Relaxed crystal structures

Ta4GaB (Cmcm), relaxed in r2SCAN:
{"group": "Cmcm", "cell": {"a": 3.353, "b": 33.093, "c": 3.271}, "sites": [["B", "4c", 0, 0.4842, 0.25], ["Ta", "4c", 0, 0.0385, 0.25], ["Ta", "4c", 0, 0.4102, 0.25], ["Ga", "4c", 0, 0.133, 0.25], ["Ta", "4c", 0, 0.3227, 0.25], ["Ta", "4c", 0, 0.2256, 0.25]]}

Ta2Ga3Al3 (P-4m2), relaxed in r2SCAN:
{"group": "P-4m2", "cell": {"a": 3.804, "c": 8.614}, "sites": [["Ta", "2g", 0, 0.5, 0.2497], ["Ga", "1a", 0, 0, 0], ["Ga", "2g", 0, 0.5, 0.7428], ["Al", "1b", 0.5, 0.5, 0], ["Al", "1c", 0.5, 0.5, 0.5], ["Al", "1d", 0, 0, 0.5]]}

Ca3GaGe3 (Imm2), relaxed in r2SCAN:
{"group": "Imm2", "cell": {"a": 4.045, "b": 4.518, "c": 18.257}, "sites": [["Ca", "2a", 0, 0, 0], ["Ca", "2a", 0, 0, 0.3664], ["Ca", "2b", 0, 0.5, 0.6803], ["Ga", "2b", 0, 0.5, 0.2513], ["Ge", "2a", 0, 0, 0.5329], ["Ge", "2a", 0, 0, 0.8289], ["Ge", "2b", 0, 0.5, 0.1165]]}
